Relaxed structures from a DFT study of interstitial O in amorphous In-Ga oxide (In:Ga = 3:1)

They can include metastable forms and reference structures, such as a clean host or a free molecule. Learned potentials proposed many of the starting structures, and made any amorphous part.

A periodic cell (Ga18In54O109), relaxed in r2SCAN:
181
Lattice="13.2113 0 0 0 13.2113 0 0 0 13.2113" pbc="T T T"
In 5.143 2.693 0.08
In 6.299 7.621 0.191
O 12.386 11.543 0.2
O 1.8 12.06 0.18
O 11.653 1.142 0.407
O 1.033 1.463 0.581
O 3.107 3.608 0.615
O 9.577 3.614 0.639
O 12.185 8.799 0.579
In 8.532 9.991 0.627
In 7.838 0.448 0.726
In 5.484 11.125 0.71
O 7.686 6.071 0.904
O 1.615 6.929 1.115
In 2.772 0.351 1.247
O 12.241 5.5 1.16
In 0.696 10.503 1.199
In 3.296 8.246 1.307
O 5.879 4.091 1.386
In 10.894 12.397 1.364
O 7.354 11.699 1.533
Ga 12.884 1.73 1.841
O 7.57 8.473 1.827
O 5.06 7.081 1.894
O 6.658 1.629 1.98
O 10.198 7.153 1.959
O 4.755 9.698 1.961
O 4.467 12.475 2.01
O 9.312 0.215 2.23
Ga 0.355 6.228 2.24
O 9.826 10.577 2.243
In 10.731 4.593 2.284
Ga 2.695 3.444 2.351
Ga 5.117 5.36 2.492
Ga 8.471 6.728 2.472
O 2.176 9.798 2.548
In 11.214 8.989 2.593
O 12.247 0.191 2.818
O 3.633 1.799 2.8
O 11.661 2.784 2.798
O 1.092 2.652 3.008
In 7.32 3.376 2.973
O 12.769 10.408 3.021
O 3.448 4.915 3.119
O 8.856 4.871 3.12
O 12.82 7.656 3.191
O 1.861 12.751 3.203
In 6.151 8.815 3.339
Ga 8.534 11.794 3.308
In 5.483 0.621 3.383
In 3.475 11.158 3.477
O 0.816 5.278 3.76
O 6.246 4.929 3.885
In 10.604 1.109 4.013
O 8.141 7.325 4.21
In 1.062 8.929 4.157
In 0.034 12.069 4.164
In 2.214 1.32 4.323
O 8.809 2.348 4.253
O 2.85 7.818 4.268
O 7.149 12.738 4.319
O 11.29 5.054 4.404
O 7.872 10.127 4.44
O 9.93 12.302 4.441
In 12.975 3.613 4.599
O 10.704 8.679 4.648
O 4.999 10.215 4.616
O 5.968 2.171 4.811
O 5.573 7.531 4.85
In 2.559 5.799 4.851
O 4.327 12.68 4.853
In 11.88 6.964 5.03
Ga 8.944 8.732 5.102
O 1.384 10.78 5.233
In 9.714 3.94 5.41
In 6.89 6.122 5.497
O 11.374 2.51 5.557
O 3.097 3.773 5.627
O 3.475 0.334 5.664
In 7.675 1.199 5.742
O 12.182 12.958 5.681
O 0.977 2.09 5.76
O 0.452 7.707 5.782
In 4.175 8.598 5.825
Ga 4.858 3.174 5.893
In 6.584 11.182 5.854
In 10.311 12.03 6.428
O 8.723 5.52 6.477
O 0.542 4.556 6.576
O 5.845 4.556 6.602
O 9.39 0.6 6.812
O 3.209 6.653 6.754
O 8.904 8.381 6.942
In 12.706 1.228 7.045
O 8.48 2.889 6.988
O 11.323 6.352 6.977
O 6.34 13.073 6.973
Ga 1.924 3.326 7.128
O 5.688 9.77 7.247
In 1.395 10.991 7.293
O 4.353 2.204 7.401
O 3.007 9.323 7.368
O 8.352 11.205 7.392
In 1.545 7.868 7.501
O 6.377 6.851 7.648
In 4.373 0.158 7.695
Ga 9.686 6.841 7.693
Ga 12.663 5.388 7.768
O 11.273 10.897 7.787
In 4.606 5.688 7.986
O 3.17 11.768 7.98
In 7.642 4.46 8.104
O 0.452 12.721 8.194
Ga 9.595 1.838 8.256
Ga 6.544 8.506 8.336
O 1.044 2.157 8.399
O 0.367 9.457 8.355
O 11.417 1.84 8.544
O 2.944 4.271 8.533
In 9.606 9.838 8.538
Ga 4.147 10.295 8.696
O 0.555 6.541 8.772
In 7.337 12.555 8.78
O 11.902 4.526 9.142
O 5.907 4.348 9.233
O 8.884 5.942 9.161
O 10.496 7.95 9.216
In 4.406 2.786 9.409
O 5.37 11.705 9.391
Ga 1.559 0.426 9.509
O 8.826 0.647 9.51
O 3.392 0.829 9.642
O 8.823 3.235 9.555
O 7.859 9.039 9.57
In 12.459 11.379 9.579
O 6.021 1.309 9.74
O 5.253 8.863 9.693
In 12.547 8.097 9.761
In 12.796 2.799 10.005
O 4.111 6.34 10.008
In 2.051 5.503 10.093
O 3.037 9.716 10.162
In 10.224 4.607 10.314
O 10.383 10.689 10.315
O 1.196 12.113 10.628
In 8.769 7.489 10.768
Ga 3.731 8.065 10.827
In 6.359 10.307 10.822
O 7.635 11.931 10.803
In 7.653 2.01 10.893
O 11.745 12.946 10.868
O 0.877 1.441 10.997
O 1.946 7.35 10.992
O 12.891 9.731 11.019
In 9.68 12.582 11.048
In 4.899 0.108 11.13
O 1.064 4.062 11.085
In 5.661 5.223 11.101
O 11.234 3.138 11.417
O 4.288 3.582 11.394
O 6.883 6.824 11.519
O 12.286 6.954 11.561
In 2.463 10.895 11.718
O 7.131 3.831 12.001
O 9.591 5.766 11.958
O 4.6 11.451 12.061
In 2.15 2.715 12.225
In 11.222 10.067 12.215
O 9.088 1.169 12.323
In 0.064 13.191 12.319
O 6.368 1.05 12.48
O 9.619 8.574 12.456
In 0.702 7.766 12.586
O 4.345 7.951 12.583
O 3.671 1.16 12.666
Ga 10.485 2.313 12.836
O 6.726 9.689 12.766
O 9.719 11.538 12.938
Ga 8.334 4.774 13.033
O 1.93 9.378 13.097
In 10.979 6.943 13.204

A periodic cell (Ga18In54O109), relaxed in HSE06:
181
Lattice="13.2113 0 0 0 13.2113 0 0 0 13.2113" pbc="T T T"
In 5.101 2.732 0.039
In 6.297 7.632 0.185
O 12.396 11.546 0.208
O 1.818 12.044 0.21
O 11.649 1.139 0.41
O 1.026 1.437 0.587
O 3.066 3.603 0.615
O 9.601 3.63 0.607
O 12.183 8.814 0.57
In 8.533 9.995 0.629
In 7.824 0.473 0.749
In 5.496 11.127 0.712
O 7.677 6.078 0.889
O 1.619 6.939 1.128
In 2.78 0.346 1.247
O 12.229 5.528 1.172
In 0.701 10.501 1.207
In 3.303 8.258 1.289
O 5.86 4.06 1.384
In 10.895 12.39 1.356
O 7.359 11.716 1.512
Ga 12.882 1.708 1.847
O 7.55 8.484 1.819
O 5.038 7.066 1.864
O 10.183 7.199 1.926
O 4.763 9.699 1.952
O 4.476 12.478 2.013
O 6.705 1.626 2.05
O 9.323 0.207 2.226
Ga 0.355 6.234 2.25
O 9.823 10.584 2.249
In 10.742 4.579 2.27
Ga 2.691 3.427 2.359
Ga 5.115 5.351 2.473
Ga 8.475 6.731 2.453
In 11.223 8.993 2.586
O 2.184 9.793 2.559
O 12.235 0.184 2.831
O 3.614 1.779 2.802
O 11.662 2.781 2.782
O 1.088 2.634 3.013
In 7.332 3.394 2.971
O 12.773 10.407 3.012
O 3.465 4.883 3.134
O 8.871 4.876 3.064
O 12.826 7.659 3.198
O 1.853 12.733 3.227
In 6.152 8.828 3.338
Ga 8.551 11.802 3.321
In 5.487 0.629 3.396
In 3.491 11.16 3.459
O 0.83 5.26 3.753
O 6.271 4.95 3.853
In 10.583 1.128 3.972
O 8.141 7.32 4.194
In 1.069 8.92 4.167
In 0.022 12.051 4.174
In 2.202 1.296 4.326
O 8.809 2.369 4.266
O 2.846 7.811 4.302
O 7.154 12.732 4.33
O 11.292 5.043 4.404
O 7.879 10.127 4.447
O 9.931 12.338 4.462
In 12.977 3.605 4.599
O 10.701 8.655 4.626
O 4.995 10.221 4.611
O 5.965 2.162 4.839
In 2.57 5.788 4.844
O 5.589 7.553 4.846
O 4.316 12.699 4.833
In 11.874 6.956 5.027
Ga 8.946 8.72 5.091
O 1.332 10.75 5.263
In 9.735 3.926 5.429
O 11.375 2.486 5.526
In 6.886 6.124 5.483
O 3.494 0.331 5.648
In 7.675 1.198 5.744
O 3.1 3.767 5.657
O 12.216 12.917 5.725
O 0.975 2.085 5.753
O 0.447 7.676 5.769
In 4.184 8.603 5.822
Ga 4.855 3.159 5.922
In 6.596 11.177 5.859
In 10.317 12.054 6.441
O 8.716 5.511 6.461
O 0.518 4.536 6.592
O 5.843 4.564 6.585
O 3.207 6.627 6.746
O 9.349 0.584 6.845
O 8.929 8.379 6.929
In 12.722 1.217 7.044
O 8.502 2.891 6.991
O 11.318 6.338 6.972
O 6.334 13.059 6.984
Ga 1.911 3.333 7.136
O 5.696 9.773 7.237
In 1.382 10.967 7.314
O 4.386 2.181 7.427
O 3.024 9.292 7.377
O 8.353 11.201 7.403
In 1.551 7.843 7.471
O 6.361 6.863 7.634
In 4.367 0.141 7.699
Ga 9.688 6.842 7.689
Ga 12.661 5.395 7.782
O 11.257 10.913 7.803
In 4.61 5.686 7.974
O 3.164 11.753 7.964
In 7.652 4.457 8.088
O 0.455 12.701 8.234
Ga 9.59 1.829 8.272
Ga 6.532 8.51 8.334
O 0.378 9.408 8.318
O 1.038 2.147 8.394
O 11.419 1.836 8.521
O 2.952 4.262 8.542
In 9.601 9.836 8.537
Ga 4.141 10.294 8.701
O 0.566 6.541 8.774
In 7.341 12.545 8.777
O 8.889 5.938 9.149
O 5.916 4.351 9.205
O 11.897 4.529 9.152
O 10.499 7.955 9.211
In 4.411 2.785 9.417
O 5.365 11.707 9.389
Ga 1.559 0.42 9.535
O 8.808 0.648 9.53
O 3.391 0.825 9.647
O 8.819 3.23 9.553
O 7.856 9.028 9.56
In 12.411 11.419 9.583
In 12.551 8.116 9.743
O 5.255 8.881 9.694
O 6.011 1.328 9.788
In 12.79 2.801 9.991
O 4.126 6.346 9.995
In 2.069 5.498 10.092
O 3.048 9.723 10.186
In 10.213 4.596 10.308
O 10.339 10.705 10.314
O 1.204 12.13 10.677
In 8.773 7.495 10.759
Ga 3.736 8.065 10.828
In 6.355 10.315 10.82
O 7.614 11.937 10.8
In 7.651 2.019 10.909
O 11.718 12.94 10.894
O 0.846 1.444 11
O 1.972 7.322 11.019
O 12.846 9.778 10.956
In 4.9 0.126 11.148
O 1.083 4.051 11.066
In 5.697 5.233 11.061
In 9.651 12.575 11.064
O 11.223 3.121 11.395
O 4.317 3.617 11.386
O 6.89 6.832 11.519
O 12.303 7.007 11.564
In 2.475 10.903 11.735
O 9.613 5.784 11.938
O 7.166 3.862 11.971
O 4.605 11.482 12.078
In 2.102 2.703 12.245
In 11.222 10.073 12.201
O 9.072 1.164 12.34
In 0.059 13.178 12.321
O 9.622 8.585 12.441
O 6.352 1.093 12.517
In 0.723 7.744 12.597
O 4.355 7.99 12.581
O 3.649 1.182 12.661
Ga 10.486 2.303 12.824
O 6.733 9.701 12.759
O 9.733 11.519 12.941
Ga 8.354 4.797 13.018
O 1.909 9.38 13.093
In 10.983 6.973 13.194

A periodic cell (Ga18In54O109, charge -1, net moment 1 μB), relaxed in r2SCAN:
181
Lattice="13.2113 0 0 0 13.2113 0 0 0 13.2113" pbc="T T T"
In 5.143 2.668 0.077
In 6.297 7.6 0.205
O 12.407 11.53 0.22
O 1.815 12.076 0.169
O 11.653 1.128 0.412
O 1.028 1.457 0.563
O 3.095 3.597 0.597
O 9.595 3.611 0.622
O 12.17 8.779 0.58
In 8.545 9.978 0.634
In 7.833 0.443 0.709
In 5.465 11.128 0.749
O 7.697 6.056 0.901
O 12.243 5.482 1.147
O 1.617 6.956 1.109
In 0.756 10.56 1.239
In 2.768 0.361 1.258
In 3.317 8.256 1.34
O 5.871 4.07 1.396
In 10.901 12.396 1.361
O 7.357 11.69 1.54
O 7.594 8.452 1.847
Ga 12.902 1.713 1.852
O 5.058 7.053 1.895
O 6.644 1.606 1.977
O 10.213 7.125 1.963
O 4.819 9.663 1.982
O 4.44 12.456 2.067
O 9.303 0.206 2.221
Ga 0.359 6.222 2.208
Ga 2.662 3.421 2.339
In 10.722 4.589 2.276
O 9.831 10.573 2.251
Ga 5.074 5.336 2.483
Ga 8.477 6.719 2.468
In 11.232 8.989 2.586
O 2.244 9.835 2.564
O 12.231 0.18 2.834
O 3.614 1.814 2.801
O 11.658 2.782 2.785
O 1.089 2.597 3.01
In 7.287 3.365 2.99
O 12.79 10.404 3.03
O 8.836 4.845 3.119
O 3.402 4.912 3.098
O 1.793 12.742 3.139
O 12.836 7.652 3.178
Ga 8.525 11.823 3.288
In 5.458 0.615 3.397
In 6.188 8.889 3.361
In 3.405 11.279 3.631
O 0.802 5.281 3.736
O 6.199 4.94 3.902
In 10.609 1.106 4.022
In 1.103 8.903 4.116
O 8.81 2.335 4.247
O 8.203 7.283 4.224
O 2.909 7.805 4.239
In 0.042 12.063 4.2
O 7.124 12.727 4.321
In 2.279 1.215 4.391
O 11.284 5.059 4.394
O 7.872 10.101 4.444
O 9.903 12.303 4.451
In 12.975 3.611 4.553
O 10.732 8.679 4.645
O 4.954 10.347 4.705
O 6.001 2.215 4.774
In 2.52 5.825 4.864
O 5.685 7.664 4.922
O 4.042 13.099 4.851
In 11.913 6.957 5.017
Ga 8.971 8.711 5.099
O 1.446 10.716 5.185
In 9.713 3.934 5.4
O 11.378 2.519 5.545
In 6.906 6.133 5.494
O 3.129 3.876 5.625
In 7.67 1.191 5.732
O 0.991 2.227 5.707
O 12.169 12.97 5.69
Ga 4.873 3.244 5.817
O 0.514 7.675 5.759
In 4.176 8.63 5.833
In 6.665 11.14 5.916
O 2.015 13.173 6.154
In 10.302 12.045 6.44
O 8.742 5.522 6.482
O 0.584 4.646 6.566
O 5.864 4.564 6.6
O 9.393 0.621 6.783
O 3.232 6.725 6.776
O 8.914 8.392 6.942
O 6.282 13.052 6.927
In 4.155 0.086 7.001
In 12.762 1.252 7.022
O 8.468 2.891 6.981
O 11.347 6.389 6.972
Ga 1.928 3.368 7.095
O 4.263 2.124 7.219
In 1.481 11.141 7.243
O 5.707 9.749 7.297
O 3.019 9.412 7.358
O 8.326 11.242 7.428
In 1.548 7.974 7.508
O 6.411 6.811 7.683
Ga 9.704 6.853 7.694
Ga 12.697 5.439 7.767
O 11.243 10.899 7.786
In 4.606 5.683 7.981
In 7.655 4.469 8.106
O 3.268 11.826 8.078
Ga 9.604 1.836 8.243
O 0.38 9.577 8.347
O 0.429 12.751 8.254
O 1.052 2.193 8.367
Ga 6.539 8.468 8.374
O 11.43 1.863 8.507
O 2.986 4.25 8.506
In 9.588 9.853 8.553
Ga 4.194 10.311 8.743
O 0.584 6.607 8.768
In 7.22 12.629 8.811
O 11.936 4.563 9.136
O 5.902 4.278 9.201
O 8.906 5.941 9.161
O 10.506 7.954 9.206
In 4.427 2.676 9.294
Ga 1.589 0.425 9.531
O 8.836 0.638 9.485
O 8.839 3.236 9.55
O 5.419 11.617 9.52
O 7.874 9.01 9.587
In 12.505 11.343 9.566
O 3.367 0.894 9.748
O 6.071 1.268 9.714
O 5.274 8.816 9.736
In 12.542 8.11 9.759
In 12.814 2.808 9.972
O 4.132 6.311 10.014
In 2.078 5.502 10.079
O 3.055 9.699 10.169
In 10.248 4.601 10.303
O 10.434 10.648 10.322
O 1.225 12.103 10.64
In 8.767 7.463 10.784
Ga 3.763 8.05 10.842
O 7.699 11.911 10.797
In 7.672 1.993 10.889
In 6.42 10.282 10.855
O 11.763 12.904 10.869
O 0.85 1.439 10.988
O 1.096 4.051 11.049
O 1.984 7.331 11.016
In 9.703 12.559 11.022
In 4.869 0.084 11.095
In 5.661 5.154 11.078
O 12.937 9.695 11.052
O 11.252 3.126 11.399
O 4.316 3.506 11.351
O 6.88 6.767 11.529
O 12.302 6.95 11.555
In 2.491 10.886 11.729
O 7.149 3.805 12
O 9.608 5.753 11.951
O 4.592 11.458 12.115
In 2.195 2.686 12.172
In 11.247 10.061 12.229
O 9.105 1.158 12.316
In 0.075 13.184 12.32
O 6.373 1.027 12.457
O 9.623 8.56 12.456
In 0.712 7.808 12.571
O 4.356 7.967 12.603
O 3.688 1.139 12.697
Ga 10.502 2.304 12.824
O 6.736 9.67 12.795
O 9.737 11.522 12.938
Ga 8.343 4.766 13.022
O 1.944 9.396 13.126
In 10.995 6.935 13.2

A periodic cell (Ga18In54O109, charge -1, net moment 1 μB), relaxed in HSE06:
181
Lattice="13.2113 0 0 0 13.2113 0 0 0 13.2113" pbc="T T T"
In 5.101 2.703 0.033
In 6.291 7.613 0.2
O 12.416 11.529 0.234
O 1.824 12.059 0.199
O 11.651 1.125 0.409
O 1.024 1.431 0.567
O 3.055 3.606 0.586
O 9.618 3.626 0.592
O 12.168 8.794 0.579
In 8.547 9.978 0.637
In 7.817 0.465 0.727
In 5.473 11.125 0.761
O 7.689 6.062 0.885
O 1.619 6.964 1.123
O 12.234 5.509 1.166
In 0.759 10.55 1.248
In 2.777 0.348 1.26
In 3.325 8.263 1.32
In 10.899 12.394 1.347
O 5.86 4.028 1.388
O 7.361 11.706 1.522
O 5.025 7.016 1.838
O 7.577 8.458 1.841
Ga 12.9 1.696 1.852
O 10.199 7.166 1.937
O 6.689 1.592 2.049
O 4.845 9.636 1.964
O 4.441 12.445 2.084
O 9.314 0.202 2.213
Ga 0.36 6.233 2.225
Ga 2.659 3.407 2.331
In 10.73 4.578 2.264
O 9.828 10.581 2.257
Ga 5.078 5.317 2.457
Ga 8.478 6.721 2.45
In 11.238 8.994 2.582
O 2.256 9.833 2.575
O 12.219 0.176 2.84
O 3.599 1.798 2.789
O 11.66 2.78 2.768
O 1.083 2.596 3.004
In 7.298 3.373 2.988
O 12.802 10.402 3.036
O 8.851 4.848 3.068
O 3.423 4.873 3.111
O 12.842 7.658 3.189
O 1.786 12.746 3.161
Ga 8.541 11.841 3.291
In 5.459 0.612 3.412
In 6.2 8.913 3.37
In 3.395 11.291 3.648
O 0.816 5.278 3.745
O 6.226 4.953 3.865
In 10.592 1.127 3.978
In 1.106 8.909 4.128
O 8.191 7.28 4.208
In 0.037 12.059 4.204
O 8.811 2.355 4.255
O 2.886 7.795 4.28
O 7.132 12.719 4.33
In 2.273 1.221 4.383
O 11.288 5.052 4.394
O 7.872 10.094 4.455
O 9.903 12.341 4.467
In 12.976 3.608 4.551
O 10.722 8.655 4.623
O 4.947 10.349 4.704
O 5.998 2.202 4.804
O 4.037 13.114 4.846
In 2.55 5.802 4.853
O 5.676 7.668 4.9
In 11.908 6.956 5.018
Ga 8.969 8.694 5.09
O 1.451 10.726 5.197
In 9.731 3.925 5.415
O 11.377 2.498 5.512
In 6.894 6.135 5.475
O 3.131 3.856 5.648
In 7.678 1.188 5.727
O 0.984 2.225 5.7
O 12.204 12.93 5.731
O 0.468 7.723 5.77
In 4.178 8.629 5.83
Ga 4.873 3.222 5.852
In 6.68 11.133 5.926
O 2.02 13.189 6.157
In 10.31 12.067 6.447
O 8.728 5.514 6.463
O 0.564 4.637 6.586
O 5.855 4.576 6.58
O 9.358 0.605 6.815
O 3.221 6.702 6.769
O 8.934 8.387 6.932
O 6.294 13.037 6.933
In 4.18 0.077 6.981
In 12.772 1.241 7.023
O 8.489 2.893 6.979
O 11.335 6.364 6.964
Ga 1.909 3.377 7.103
O 4.295 2.1 7.251
O 5.714 9.751 7.29
In 1.486 11.127 7.258
O 3.033 9.381 7.37
O 8.323 11.236 7.441
In 1.543 7.966 7.487
O 6.389 6.823 7.662
Ga 9.704 6.851 7.69
Ga 12.69 5.447 7.784
O 11.225 10.914 7.796
In 4.604 5.681 7.97
O 3.291 11.814 8.034
In 7.661 4.464 8.086
Ga 9.598 1.829 8.256
O 0.393 9.573 8.333
O 0.448 12.733 8.285
O 1.04 2.189 8.362
Ga 6.531 8.469 8.37
O 11.43 1.864 8.487
O 2.992 4.244 8.513
In 9.586 9.85 8.551
Ga 4.199 10.313 8.747
O 0.584 6.62 8.771
In 7.221 12.623 8.819
O 8.906 5.936 9.149
O 5.908 4.278 9.172
O 11.931 4.57 9.153
O 10.514 7.952 9.199
In 4.428 2.672 9.31
O 8.827 0.639 9.505
O 8.833 3.23 9.542
O 5.42 11.615 9.536
Ga 1.587 0.418 9.56
O 7.875 8.994 9.577
In 12.485 11.351 9.561
O 6.067 1.268 9.748
O 5.279 8.829 9.734
O 3.359 0.904 9.785
In 12.542 8.121 9.754
In 12.809 2.811 9.96
O 4.145 6.314 10.002
In 2.099 5.498 10.081
O 3.071 9.713 10.189
In 10.233 4.588 10.296
O 10.404 10.647 10.32
O 1.24 12.112 10.686
In 8.772 7.466 10.78
Ga 3.77 8.054 10.838
O 7.694 11.908 10.794
In 7.672 1.996 10.9
In 6.431 10.28 10.851
O 11.751 12.872 10.887
O 0.815 1.439 10.992
O 1.117 4.037 11.027
In 5.699 5.163 11.039
O 2.006 7.309 11.033
O 12.904 9.723 11.01
In 9.691 12.545 11.029
In 4.87 0.096 11.114
O 4.346 3.537 11.344
O 11.237 3.108 11.376
O 6.884 6.777 11.528
O 12.321 6.989 11.569
In 2.509 10.891 11.75
O 9.628 5.769 11.932
O 7.189 3.834 11.962
O 4.589 11.494 12.147
In 2.149 2.67 12.191
In 11.249 10.064 12.22
O 9.091 1.15 12.33
In 0.074 13.162 12.32
O 9.627 8.566 12.445
O 6.36 1.069 12.486
In 0.733 7.787 12.581
O 4.364 8.012 12.593
O 3.669 1.16 12.703
Ga 10.501 2.294 12.812
O 6.748 9.682 12.787
O 9.751 11.502 12.939
Ga 8.362 4.785 13.008
O 1.926 9.395 13.125
In 11 6.96 13.197

A periodic cell (Ga18In54O109, charge -2), relaxed in r2SCAN:
181
Lattice="13.2113 0 0 0 13.2113 0 0 0 13.2113" pbc="T T T"
In 5.135 2.653 0.141
In 6.234 7.586 0.156
O 1.754 12.103 0.281
O 11.665 1.178 0.425
O 12.137 8.796 0.508
O 1.063 1.515 0.607
O 9.562 3.653 0.646
In 8.436 10.025 0.628
O 3.137 3.596 0.652
In 7.819 0.43 0.771
In 5.391 11.084 0.81
O 7.678 6.088 0.909
O 1.579 6.793 0.896
O 12.215 5.579 1.131
In 0.606 10.494 1.136
In 2.758 0.324 1.348
O 5.925 4.065 1.402
In 10.988 12.252 1.403
In 3.174 8.119 1.46
O 7.262 11.725 1.456
Ga 12.913 1.788 1.847
O 7.507 8.488 1.826
O 5.109 7.038 1.908
O 10.158 7.166 1.935
O 4.596 9.644 2.019
O 6.651 1.582 2.066
O 9.375 0.146 2.226
Ga 0.401 6.287 2.185
O 4.424 12.421 2.182
In 10.719 4.706 2.274
O 9.695 10.526 2.262
Ga 2.673 3.363 2.387
Ga 5.116 5.323 2.496
Ga 8.425 6.781 2.477
In 11.207 8.979 2.566
O 1.989 9.955 2.572
O 12.303 10.804 2.553
O 11.664 2.886 2.723
O 12.25 0.317 2.837
O 3.633 1.741 2.804
In 7.311 3.389 2.994
O 1.116 2.537 3.093
O 12.896 7.752 3.136
O 3.517 4.763 3.155
O 8.851 4.936 3.162
In 6.026 8.705 3.297
Ga 8.747 11.791 3.431
O 1.776 12.645 3.37
In 5.495 0.535 3.513
O 2.675 7.468 3.464
O 0.8 5.194 3.622
In 3.477 11.105 3.679
In 10.568 1.238 3.844
O 6.266 4.97 3.901
In 13.04 12.017 4.075
O 8.83 2.42 4.246
O 7.993 7.458 4.209
In 1.298 8.859 4.232
In 2.355 1.135 4.426
O 11.324 5.059 4.407
O 7.319 12.803 4.36
In 13.015 3.574 4.55
O 5.417 10.407 4.541
O 10.21 12.405 4.473
O 10.759 8.521 4.583
O 8.305 10.304 4.628
In 2.543 5.824 4.743
O 6.024 2.199 4.817
O 5.352 7.529 4.868
In 12.06 6.942 4.986
Ga 9.046 8.703 5.115
O 4.004 13.118 5.05
O 0.117 10.324 5.23
O 2.787 9.941 5.32
In 9.733 4.022 5.396
O 11.441 2.454 5.486
In 6.807 6.201 5.519
O 3.102 3.77 5.596
O 0.787 7.309 5.67
In 7.734 1.259 5.767
O 1.144 1.942 5.836
Ga 4.845 3.183 5.852
In 6.914 11.187 5.914
In 4.458 8.953 6.013
O 12.496 12.791 5.955
O 8.713 5.596 6.449
O 0.481 4.382 6.547
In 10.429 12.112 6.504
O 5.839 4.54 6.6
O 3.27 6.591 6.583
O 9.461 0.674 6.824
O 11.396 6.363 6.932
O 9.039 8.422 6.94
O 8.516 2.958 6.986
O 6.348 13.059 6.953
In 12.714 1.328 7.07
Ga 1.968 3.266 7.091
In 0.606 11.124 7.066
O 4.229 2.027 7.242
O 6.069 9.735 7.193
In 4.227 13.151 7.218
In 1.788 7.902 7.407
O 8.514 11.354 7.513
Ga 12.733 5.385 7.721
O 6.386 6.831 7.708
Ga 9.78 6.887 7.688
O 2.81 11.719 7.718
O 11.44 10.915 7.839
In 4.573 5.7 7.942
O 3.572 8.868 7.906
In 7.642 4.54 8.094
O 0.545 9.351 8.21
Ga 9.587 1.889 8.299
O 1.041 2.199 8.447
O 0.32 12.823 8.379
O 11.406 1.982 8.538
O 2.989 4.212 8.484
Ga 6.477 8.485 8.483
O 0.679 6.529 8.638
In 9.647 9.857 8.554
Ga 3.737 10.481 8.795
In 7.217 12.632 8.826
O 8.94 5.98 9.138
O 5.896 4.262 9.196
O 11.97 4.626 9.174
O 10.583 7.993 9.168
In 4.406 2.666 9.283
O 5.177 11.642 9.309
O 8.79 0.683 9.531
Ga 1.554 0.461 9.556
O 3.383 0.778 9.636
O 8.814 3.283 9.566
In 12.662 8.115 9.626
O 7.907 9.038 9.579
O 6.04 1.267 9.741
In 12.389 11.566 9.754
In 12.816 2.864 10.03
In 2.055 5.507 10.025
O 4.1 6.273 9.999
O 5.36 8.713 9.963
In 10.254 4.643 10.297
O 10.317 10.811 10.318
O 3.078 9.797 10.366
O 1.18 12.179 10.739
O 1.932 7.415 10.837
In 8.714 7.485 10.772
Ga 3.758 8.047 10.842
O 7.496 11.975 10.81
In 7.631 2.049 10.914
O 12.816 9.778 10.882
In 6.214 10.359 10.864
O 11.642 13.159 10.904
O 0.889 1.508 11.032
O 1.1 4.117 11.109
In 5.613 5.136 11.068
In 9.595 12.638 11.112
In 4.852 0.156 11.16
O 11.233 3.179 11.434
O 4.287 3.449 11.351
O 6.887 6.692 11.544
O 12.276 7.013 11.466
O 9.593 5.782 11.943
In 2.442 10.975 11.861
O 7.119 3.832 12.01
O 4.589 11.513 12.132
In 2.21 2.744 12.223
In 11.162 10.031 12.153
In 0.021 0.097 12.355
O 9.058 1.207 12.37
O 9.563 8.58 12.435
O 6.359 1.082 12.497
In 0.719 7.757 12.478
O 4.251 7.82 12.632
O 3.658 1.12 12.744
O 6.628 9.66 12.787
Ga 10.483 2.34 12.858
Ga 8.316 4.809 13.018
O 9.684 11.529 12.96
O 1.88 9.366 13.106
In 10.987 6.967 13.157
O 12.369 11.556 13.175
